Relaxed surfaces of O3La5Sb2Si2Os2Br (P4/nmm)

Miller indices refer to the conventional cell with roughly a = 4.2 Å, c = 36.8 Å. A slab's termination, or an adsorbate's site, needn't be the most stable one. Unless it was free, the lattice is the bulk crystal's, which may come from another functional.

A (001) slab (2 Br, 10 La, 6 O, 4 Os, 4 Sb and 4 Si atoms), relaxed in r2SCAN+rVV10:
30
Lattice="4.2028 0 0 0 4.2028 0 0 0 50.3745" pbc="T T F"
Br 3.152 3.152 7.755
La 1.051 1.051 9.315
O 3.152 1.051 10.48
O 1.051 3.152 10.48
La 3.152 3.152 11.626
Sb 1.051 1.051 13.776
La 3.152 3.152 15.369
Si 1.051 1.051 16.721
Os 3.152 1.051 17.833
Os 1.051 3.152 17.833
Si 3.152 3.152 18.946
La 1.051 1.051 20.298
Sb 3.152 3.152 21.892
La 1.051 1.051 24.038
O 3.152 1.051 25.187
O 1.051 3.152 25.187
La 3.152 3.152 26.337
Sb 1.051 1.051 28.483
La 3.152 3.152 30.076
Si 1.051 1.051 31.429
Os 3.152 1.051 32.541
Os 1.051 3.152 32.541
Si 3.152 3.152 33.653
La 1.051 1.051 35.006
Sb 3.152 3.152 36.599
La 1.051 1.051 38.749
O 3.152 1.051 39.895
O 1.051 3.152 39.895
La 3.152 3.152 41.059
Br 1.051 1.051 42.619

A (113) slab (8 Br, 40 La, 24 O, 16 Os, 16 Sb and 16 Si atoms), relaxed in r2SCAN+rVV10:
120
Lattice="5.9437 0 0 2.9718 37.7756 0 0 0 27.8256" pbc="T T F"
Sb 2.972 24.488 7.97
La 5.944 22.14 8.239
Os 1.497 5.767 8.589
Os 4.446 5.767 8.589
La 5.944 25.92 8.736
Sb 2.972 1.655 8.827
La 5.944 3.439 8.954
Br 5.944 15.746 9.015
La 2.972 37.36 8.955
O 4.581 20.723 9.096
O 7.306 20.723 9.096
Si 2.972 26.795 9.188
La 2.972 14.439 9.444
Si 2.972 4.292 9.63
Sb 5.944 31.957 9.705
Br 2.972 17.705 9.759
Si 5.944 29.375 9.797
La 2.972 30.401 9.844
O 4.339 35.845 9.752
O 7.548 35.845 9.752
La 2.972 7.671 10.09
Si 5.944 6.588 10.184
La 5.944 19.105 10.169
O 1.61 13.01 10.332
O 4.333 13.01 10.332
Sb 5.944 9.282 10.618
Os 4.458 27.81 10.629
Os 7.429 27.81 10.629
La 2.972 21.323 10.678
La 2.972 34.252 10.754
Sb 5.944 23.558 11.122
La 5.944 36.448 11.296
Os 1.483 5.077 11.361
Os 4.461 5.077 11.361
La 2.972 11.4 11.416
La 2.972 24.998 11.656
Sb 5.944 0.829 11.858
La 5.944 13.655 11.862
O 4.464 19.904 11.869
O 7.423 19.904 11.869
Si 5.944 26.363 11.868
La 2.972 2.364 12.194
Br 2.972 15.183 12.347
Si 2.972 28.544 12.398
Si 5.944 3.658 12.538
O 4.456 34.922 12.482
O 7.432 34.922 12.482
Br 5.944 17 12.646
La 5.944 29.831 12.799
La 2.972 18.444 13.029
Sb 2.972 31.409 12.985
Si 2.972 5.815 13.055
O 1.488 12.189 13.098
O 4.456 12.189 13.098
La 5.944 7.108 13.329
La 5.944 20.717 13.575
Os 4.454 27.092 13.565
Os 7.433 27.092 13.565
Sb 2.972 8.67 13.679
La 5.944 33.5 13.667
Sb 2.972 22.793 14.146
La 2.972 35.739 14.158
Os 1.49 4.371 14.261
Os 4.454 4.371 14.261
La 5.944 10.746 14.251
La 5.944 24.355 14.496
O 4.456 19.274 14.728
O 7.432 19.274 14.728
Sb 2.972 0.055 14.841
La 2.972 13.019 14.797
Si 2.972 25.648 14.77
La 5.944 1.632 15.026
Br 5.944 14.463 15.18
Si 5.944 27.806 15.287
O 4.46 34.317 15.343
O 7.428 34.317 15.343
Si 2.972 2.919 15.427
Br 2.972 16.28 15.479
La 2.972 29.099 15.632
Si 5.944 5.1 15.957
O 1.48 11.559 15.956
O 4.464 11.559 15.956
La 5.944 17.808 15.964
Sb 5.944 30.634 15.967
La 2.972 6.465 16.17
La 2.972 20.063 16.41
Os 4.461 26.386 16.464
Os 7.427 26.386 16.464
La 2.972 32.791 16.53
Sb 5.944 7.905 16.704
La 2.972 10.14 17.148
La 5.944 34.987 17.071
Os 1.485 3.653 17.196
Os 4.458 3.653 17.196
Sb 5.944 22.181 17.208
O 1.61 18.453 17.493
O 4.333 18.453 17.493
Si 5.944 24.875 17.642
La 5.944 12.359 17.657
La 2.972 23.792 17.736
La 2.972 1.062 17.981
Si 5.944 2.088 18.029
Br 2.972 13.759 18.066
O 4.576 33.394 18.074
O 7.311 33.394 18.074
Sb 2.972 37.281 18.12
Si 2.972 27.171 18.195
La 2.972 17.024 18.382
Si 2.972 4.668 18.638
O 1.363 10.741 18.73
O 4.581 10.741 18.73
Br 5.944 15.717 18.811
La 5.944 28.024 18.872
La 5.944 31.878 18.87
Sb 2.972 29.808 18.999
La 5.944 5.543 19.09
Os 4.446 25.696 19.236
Os 7.441 25.696 19.236
La 5.944 9.323 19.586
Sb 2.972 6.975 19.855

A (104) slab (6 Br, 30 La, 18 O, 12 Os, 12 Sb and 12 Si atoms), relaxed in r2SCAN+rVV10 with the first 37 atoms held:
90
Lattice="4.2028 0 0 0 40.3749 0 0 0 28.5802" pbc="T T F"
La 1.051 25.75 11.908
La 3.152 11.034 12.102
La 3.152 31.11 12.051
O 3.152 36.437 12.179
O 1.051 12.079 12.58
Br 1.051 17.147 12.59
La 1.051 37.483 12.658
Si 3.152 2.622 12.872
Os 3.152 27.992 12.934
Sb 1.051 8.206 13.118
Sb 3.152 23.419 13.151
Os 1.051 3.633 13.335
Si 1.051 29.003 13.397
La 3.152 34.517 13.611
Br 3.152 14.478 13.679
O 3.152 19.546 13.689
O 1.051 35.562 14.09
La 1.051 0.515 14.218
La 1.051 20.591 14.167
La 3.152 5.875 14.362
Si 3.152 26.106 14.381
O 3.152 11.204 14.491
Sb 1.051 31.691 14.628
Os 1.051 27.117 14.845
La 1.051 12.268 14.978
La 3.152 17.607 15.112
Os 3.152 2.758 15.246
Sb 3.152 38.559 15.462
O 1.051 18.671 15.599
Si 1.051 3.77 15.709
La 1.051 24 15.729
La 3.152 9.284 15.923
La 3.152 29.36 15.872
O 3.152 34.688 16
O 1.051 10.329 16.402
Br 1.051 15.397 16.411
La 1.051 35.733 16.479
Sb 3.152 2.097 7.753
La 1.051 27.903 8.219
O 3.152 38.089 8.568
Si 3.152 4.438 8.922
La 1.051 39.069 8.98
Sb 3.152 25.497 9.201
Os 3.152 29.816 9.244
Si 1.051 30.857 9.499
Os 1.051 5.289 9.613
Br 3.152 16.218 9.837
La 3.152 36.11 9.863
La 3.152 7.206 10.142
O 3.152 21.238 10.06
O 1.051 37.149 10.28
La 1.051 2.322 10.368
La 1.051 22.228 10.457
Si 3.152 27.862 10.582
Sb 1.051 33.374 10.61
O 3.152 12.933 10.797
Os 1.051 28.905 11.036
La 1.051 14 11.188
La 3.152 19.276 11.326
Os 3.152 4.539 11.473
Sb 3.152 40.246 11.594
O 1.051 20.309 11.739
Si 1.051 5.545 11.944
Si 3.152 0.848 16.64
Os 3.152 26.203 16.741
Sb 1.051 6.525 16.987
Os 1.051 1.853 17.109
Sb 3.152 21.714 17.157
Si 1.051 27.245 17.197
La 3.152 32.798 17.332
Br 3.152 12.778 17.417
O 3.152 17.89 17.482
O 1.051 33.8 17.753
La 1.051 18.958 17.925
La 3.152 4.067 18.21
O 3.152 9.607 18.341
Si 3.152 24.245 18.281
La 1.051 39.563 18.445
Os 1.051 25.287 18.526
Sb 1.051 29.615 18.576
La 1.051 10.627 18.752
La 3.152 15.982 18.899
Os 3.152 1.109 18.97
O 1.051 17.041 19.258
La 3.152 7.666 19.612
La 3.152 27.198 19.559
Si 1.051 1.959 19.665
O 1.051 8.662 20.015
Br 1.051 13.736 20.192
Sb 1.051 4.314 20.82

A (101) slab (6 Br, 30 La, 18 O, 12 Os, 12 Sb and 12 Si atoms), relaxed in r2SCAN+rVV10 with the first 33 atoms held:
90
Lattice="4.2028 0 0 0 36.9483 0 0 0 28.0219" pbc="T T F"
La 3.152 20.316 11.718
O 1.051 21.478 11.851
La 1.051 4.268 11.996
Sb 3.152 24.754 12.226
Os 3.152 6.719 12.276
Si 1.051 7.824 12.403
Si 3.152 27.69 12.562
Sb 1.051 10.76 12.739
Os 1.051 28.795 12.689
La 3.152 31.247 12.969
O 3.152 14.036 13.114
La 1.051 15.199 13.247
La 3.152 34.969 13.395
O 1.051 36.112 13.526
Br 1.051 18.618 13.639
Sb 3.152 2.438 13.901
O 3.152 21.239 13.939
La 1.051 22.381 14.069
Si 3.152 5.375 14.237
Os 1.051 6.48 14.364
La 1.051 26.107 14.496
La 3.152 8.929 14.644
Os 3.152 28.556 14.776
Si 1.051 29.661 14.903
La 3.152 12.655 15.071
O 1.051 13.797 15.202
Sb 1.051 32.598 15.239
Br 3.152 16.418 15.502
O 3.152 35.873 15.614
La 1.051 0.067 15.745
La 3.152 19.838 15.893
O 1.051 21 16.026
La 1.051 3.789 16.171
La 1.051 5.114 7.837
Sb 3.152 25.497 7.898
Os 3.152 7.231 8.189
Si 1.051 8.328 8.179
Si 3.152 28.085 8.226
Sb 1.051 10.946 8.33
La 3.152 31.095 8.46
Os 1.051 29.102 8.598
O 3.152 14.829 9.117
La 1.051 15.783 9.319
Br 1.051 18.977 9.391
Sb 3.152 3.132 9.516
La 3.152 35.391 9.48
O 1.051 36.349 9.543
La 1.051 22.794 9.947
O 3.152 21.862 9.981
Si 3.152 5.817 10.091
Os 1.051 6.934 10.203
La 1.051 26.599 10.288
La 3.152 9.381 10.451
Os 3.152 29.03 10.612
Si 1.051 30.118 10.721
Sb 1.051 32.938 10.684
La 3.152 13.138 10.838
O 1.051 14.269 11.031
Br 3.152 16.926 11.495
O 3.152 36.384 11.486
La 1.051 0.604 11.571
Os 3.152 6.211 16.444
Si 1.051 7.299 16.582
Sb 3.152 24.361 16.815
Si 3.152 27.242 16.751
Os 1.051 28.321 16.852
Sb 1.051 10.046 17.237
La 3.152 30.745 17.189
O 3.152 13.604 17.258
La 1.051 14.765 17.487
La 3.152 34.486 17.649
Br 1.051 18.156 17.691
O 1.051 35.64 17.676
O 3.152 20.821 18.075
La 1.051 21.978 18.123
Sb 3.152 2.081 18.174
Os 1.051 5.804 18.391
Si 3.152 4.754 18.605
Os 3.152 28.276 18.859
La 3.152 7.698 19.04
La 3.152 12.138 18.953
La 1.051 26.289 19.04
O 1.051 13.105 19.112
Si 1.051 29.285 19.271
Sb 1.051 31.908 19.565
O 3.152 35.8 19.594
La 1.051 36.796 19.618
Br 3.152 16.124 19.789
La 3.152 19.363 19.801
O 1.051 20.356 20.038

A (112) slab (8 Br, 40 La, 24 O, 16 Os, 16 Sb and 16 Si atoms), relaxed in r2SCAN+rVV10 with the first 46 atoms held:
120
Lattice="5.9437 0 0 0 37.1866 0 0 0 28.5517" pbc="T T F"
Si 2.972 4.984 12.043
Sb 0 24.24 12.15
Si 0 7.18 12.398
La 2.972 25.821 12.406
O 1.486 35.762 12.51
O 4.458 35.762 12.51
La 2.972 8.516 12.615
Si 0 27.156 12.622
Sb 0 10.097 12.871
Si 2.972 29.353 12.978
O 1.486 20.747 13.09
O 4.458 20.747 13.09
La 2.972 12.217 13.214
La 0 30.69 13.194
Sb 2.972 32.27 13.45
La 0 14.507 13.585
Os 1.486 5.845 13.687
Os 4.458 5.845 13.687
Br 2.972 15.956 13.819
La 0 34.389 13.793
Br 0 17.905 14.135
La 2.972 36.659 14.161
Os 1.486 28.017 14.267
Os 4.458 28.017 14.267
La 2.972 19.354 14.369
Sb 0 1.591 14.504
La 0 21.644 14.74
La 2.972 3.171 14.76
O 1.486 13.115 14.864
O 4.458 13.115 14.864
Si 0 4.509 14.976
Sb 2.972 23.765 15.084
Si 2.972 6.705 15.332
La 0 25.346 15.34
O 1.486 35.287 15.444
O 4.458 35.287 15.444
La 0 8.041 15.548
Si 2.972 26.681 15.556
Sb 2.972 9.622 15.804
Si 0 28.878 15.911
O 1.486 20.272 16.023
O 4.458 20.272 16.023
La 0 11.742 16.147
La 2.972 30.215 16.128
Sb 0 31.795 16.384
La 2.972 14.032 16.518
Os 1.482 6.831 7.951
Os 4.469 6.832 7.951
Sb 0.002 2.747 8.485
La 2.974 4.532 8.49
La 2.973 0.7 8.795
Sb 2.971 25.013 8.849
Si 0.003 5.431 9.091
La 0.002 8.82 9.304
La 5.933 22.682 9.306
O 1.706 13.872 9.404
Si 2.976 7.754 9.494
La 0 26.452 9.54
O 1.607 36.44 9.711
O 4.338 36.44 9.712
Sb 2.991 10.464 9.753
Si 2.972 27.424 9.857
Sb 0 32.581 10.042
O 1.35 21.341 10.261
O 4.573 21.335 10.257
Si 0 29.999 10.281
La 2.972 31.06 10.332
La 0.248 12.586 10.382
La 2.843 15.049 10.747
Br 5.855 16.408 10.733
Os 1.492 6.331 10.766
Os 4.456 6.326 10.765
La 2.972 34.953 10.853
Br 2.924 18.404 11.148
Os 1.484 28.51 11.249
Os 4.46 28.51 11.25
La 0 37.171 11.208
La 5.934 19.809 11.452
Sb 2.972 2.161 11.601
La 0 3.693 11.786
O 4.466 13.584 11.842
La 2.964 22.058 11.799
O 1.478 13.594 12.071
Os 1.486 5.36 16.701
Os 4.457 5.356 16.699
Br 5.927 15.491 16.772
La 2.972 33.902 16.77
Br 2.958 17.314 16.976
La 0 36.113 17.095
Os 1.481 27.539 17.183
Os 4.463 27.539 17.183
La 5.93 18.926 17.344
La 5.942 2.814 17.627
La 2.962 21.223 17.615
Si 2.97 3.875 17.675
O 4.449 12.679 17.694
Sb 2.97 1.291 17.911
O 1.483 12.594 17.931
Si 5.939 6.447 18.096
Sb 5.943 23.386 18.224
O 1.368 34.649 18.265
O 4.577 34.649 18.265
La 2.964 7.448 18.391
Si 0 26.116 18.461
La 2.972 25.049 18.622
O 1.593 19.686 18.829
O 4.311 19.68 18.827
Si 2.972 28.451 18.844
La 3.211 11.268 19.022
Sb 0.004 8.843 19.122
La 0 33.215 19.194
La 5.824 13.692 19.379
La 0 29.35 19.454
Sb 2.972 31.131 19.457
Br 2.882 14.952 19.795
La 2.948 18.341 19.813
Os 1.499 27.049 19.994
Os 4.444 27.049 19.994
O 4.708 12.151 20.32
Br 5.891 17.012 20.263

A (103) slab (6 Br, 30 La, 18 O, 12 Os, 12 Sb and 12 Si atoms), relaxed in r2SCAN+rVV10 with the first 36 atoms held:
90
Lattice="4.2028 0 0 0 38.8135 0 0 0 29.0293" pbc="T T F"
Si 1.051 3.58 12.3
O 1.051 10.176 12.343
Sb 1.051 29.894 12.45
Sb 3.152 36.811 12.604
O 3.152 17.715 12.711
Si 3.152 24.311 12.755
La 1.051 18.803 13.085
Os 1.051 25.364 13.116
Br 3.152 12.671 13.2
Sb 1.051 6.374 13.26
O 3.152 33.011 13.521
Si 3.152 0.793 13.564
Os 1.051 1.845 13.926
La 3.152 27.697 13.918
La 1.051 34.099 13.894
O 3.152 9.493 14.331
La 3.152 15.926 14.318
La 1.051 22.349 14.303
La 3.152 4.177 14.727
La 1.051 10.6 14.711
O 1.051 17.033 14.698
Os 3.152 24.681 15.104
La 3.152 31.241 15.135
La 1.051 37.642 15.112
Si 1.051 25.733 15.465
O 1.051 32.328 15.508
Br 1.051 13.855 15.829
Sb 3.152 20.152 15.77
Os 3.152 1.162 15.913
La 3.152 7.723 15.945
Si 1.051 2.215 16.275
O 1.051 8.811 16.318
Sb 1.051 28.528 16.425
Sb 3.152 35.446 16.579
O 3.152 16.35 16.686
Si 3.152 22.946 16.73
Sb 3.152 23.252 7.722
Sb 3.152 38.518 8.532
Si 3.152 25.712 8.633
O 3.152 19.031 8.949
Br 3.152 14.032 9.241
La 1.051 20.061 9.25
Os 1.051 26.627 9.244
Si 3.152 2.188 9.406
La 3.152 28.584 9.559
O 3.152 34.382 9.769
Os 1.051 3.092 10.021
La 1.051 35.411 10.069
La 1.051 23.768 10.294
La 3.152 5.057 10.353
La 3.152 17.2 10.393
O 3.152 10.831 10.501
O 1.051 18.252 10.708
La 1.051 11.926 10.76
La 1.051 0.266 11.093
Os 3.152 26.077 11.172
La 3.152 32.558 11.256
Si 1.051 27.122 11.537
O 1.051 33.616 11.561
Sb 3.152 21.445 11.759
Br 1.051 15.185 11.942
Os 3.152 2.546 11.963
La 3.152 9.086 12.046
La 1.051 17.44 16.983
Br 3.152 11.341 17.088
Os 1.051 23.98 17.067
Sb 1.051 5.081 17.27
O 3.152 31.723 17.468
Si 3.152 38.217 17.493
La 1.051 32.782 17.774
Os 1.051 0.449 17.858
La 3.152 26.26 17.937
O 3.152 8.274 18.321
La 3.152 14.6 18.269
O 1.051 15.695 18.529
La 1.051 9.326 18.636
La 3.152 2.758 18.735
La 1.051 21.469 18.676
Os 3.152 23.434 19.008
La 3.152 29.929 18.96
O 1.051 30.958 19.261
La 1.051 36.755 19.47
Si 1.051 24.338 19.623
La 3.152 6.465 19.779
Br 1.051 12.494 19.788
Os 3.152 38.713 19.785
O 1.051 7.495 20.081
Si 1.051 0.814 20.396
Sb 1.051 26.822 20.498
Sb 1.051 3.274 21.307

A (102) slab (6 Br, 30 La, 18 O, 12 Os, 12 Sb and 12 Si atoms), relaxed in r2SCAN+rVV10 with the first 30 atoms held:
90
Lattice="4.2028 0 0 0 37.6586 0 0 0 27.5259" pbc="T T F"
O 3.152 20.252 11.917
La 3.152 11.595 12.09
La 3.152 30.305 12.063
La 1.051 2.663 12.201
La 1.051 21.373 12.173
O 1.051 12.716 12.347
Os 3.152 5.068 12.751
Br 3.152 15.287 12.936
La 3.152 33.958 12.899
Si 1.051 6.152 13
La 1.051 25.028 13.01
O 1.051 35.079 13.156
Os 3.152 27.431 13.561
Sb 1.051 9.032 13.659
La 3.152 18.643 13.704
Si 1.051 28.516 13.809
Sb 3.152 0.633 13.892
O 1.051 19.783 13.965
O 3.152 12.247 14.395
Sb 1.051 31.397 14.469
Si 3.152 3.514 14.552
La 1.051 13.387 14.656
Sb 3.152 22.998 14.701
Os 1.051 4.599 14.8
O 3.152 34.61 15.204
La 3.152 7.002 15.35
Br 1.051 16.743 15.425
Si 3.152 25.878 15.361
La 1.051 35.731 15.461
Os 1.051 26.962 15.609
La 3.152 30.752 7.978
La 1.051 4.006 8.137
O 3.152 21.109 8.072
La 3.152 12.225 8.271
O 1.051 13.203 8.419
La 1.051 22.126 8.374
Si 1.051 7.093 8.698
Br 3.152 16.307 8.724
Os 3.152 6.051 8.769
La 1.051 26.481 8.838
La 3.152 34.9 9.01
O 1.051 35.807 9.207
Sb 1.051 9.785 9.323
Sb 3.152 1.816 9.611
Os 3.152 28.471 9.565
La 3.152 19.395 9.714
Si 1.051 29.46 9.709
O 1.051 20.504 9.902
Sb 1.051 32.308 10.035
O 3.152 13.161 10.322
Sb 3.152 24.006 10.321
Si 3.152 4.437 10.481
La 1.051 14.336 10.459
Os 1.051 5.534 10.709
La 3.152 7.937 11.12
O 3.152 35.577 11.152
Si 3.152 26.754 11.289
Br 1.051 17.629 11.387
La 1.051 36.738 11.386
Os 1.051 27.873 11.481
O 3.152 19.294 16.027
La 3.152 29.345 16.181
La 3.152 10.671 16.264
La 1.051 1.724 16.439
La 1.051 20.383 16.355
O 1.051 11.783 16.45
Os 3.152 4.123 16.842
Br 3.152 14.442 16.895
Si 1.051 5.225 17.071
La 3.152 33.016 17.086
La 1.051 24.108 17.155
O 1.051 34.155 17.233
Os 3.152 26.45 17.652
La 3.152 17.697 17.793
O 1.051 18.701 17.933
Si 1.051 27.574 17.946
Sb 1.051 7.825 17.953
Sb 3.152 37.511 18.189
O 3.152 11.683 18.451
La 1.051 12.656 18.568
Sb 1.051 30.147 18.654
Os 1.051 3.596 18.771
Si 3.152 2.558 18.852
Sb 3.152 22.194 18.981
O 3.152 34.114 19.15
La 1.051 35.108 19.294
La 3.152 5.641 19.425
Si 3.152 24.778 19.434
Os 1.051 25.862 19.522
Br 1.051 15.649 19.578
